Relaxed structures from a DFT study of a free-standing 1.11 nm thick (111) film of Ir (Fm-3m); 5 atomic layers, with 7.8 N atoms/nm² adsorbed in an ordered layer on the top face

They can include metastable forms, forms that only their symmetry keeps from distorting, and reference structures, such as a clean host or a free molecule. Many lattices were held, and may come from another functional.

A film (10 Ir and 1 N atoms), relaxed in PBEsol:
11
Lattice="4.0861 2.3591 0 -1.362 2.3591 0 0 0 23.9" pbc="T T F"
Ir 2.814 3.148 7.606
Ir 0.099 3.153 7.605
Ir -1.266 2.366 9.758
Ir 1.455 2.364 9.769
Ir 0.105 1.585 11.966
Ir 1.46 3.94 11.968
Ir 0.109 3.16 14.146
Ir 2.833 3.16 14.157
Ir 1.413 2.342 16.406
Ir 2.717 4.668 16.493
N 0.119 1.596 17.617

A film (10 Ir and 1 N atoms), relaxed in PBEsol:
11
Lattice="4.0861 2.3591 0 -1.362 2.3591 0 0 0 23.9" pbc="T T F"
Ir 1.341 0.81 7.581
Ir 2.699 3.167 7.577
Ir 1.345 2.385 9.734
Ir 4.061 2.381 9.74
Ir -0.016 1.6 11.934
Ir 2.702 1.596 11.952
Ir 1.332 0.805 14.101
Ir 2.699 3.167 14.161
Ir 1.384 2.408 16.428
Ir 4.053 2.376 16.369
N 1.265 0.766 17.571

A film (10 Ir and 1 N atoms), relaxed in r2SCAN:
11
Lattice="4.0861 2.3591 0 -1.362 2.3591 0 0 0 23.9" pbc="T T F"
Ir 1.341 0.81 7.539
Ir 2.701 3.168 7.539
Ir 1.343 2.384 9.71
Ir 4.061 2.381 9.719
Ir -0.016 1.6 11.926
Ir 2.703 1.597 11.946
Ir 1.335 0.806 14.106
Ir 2.699 3.167 14.18
Ir 4.054 2.377 16.405
Ir 1.385 2.408 16.466
N 1.259 0.763 17.613
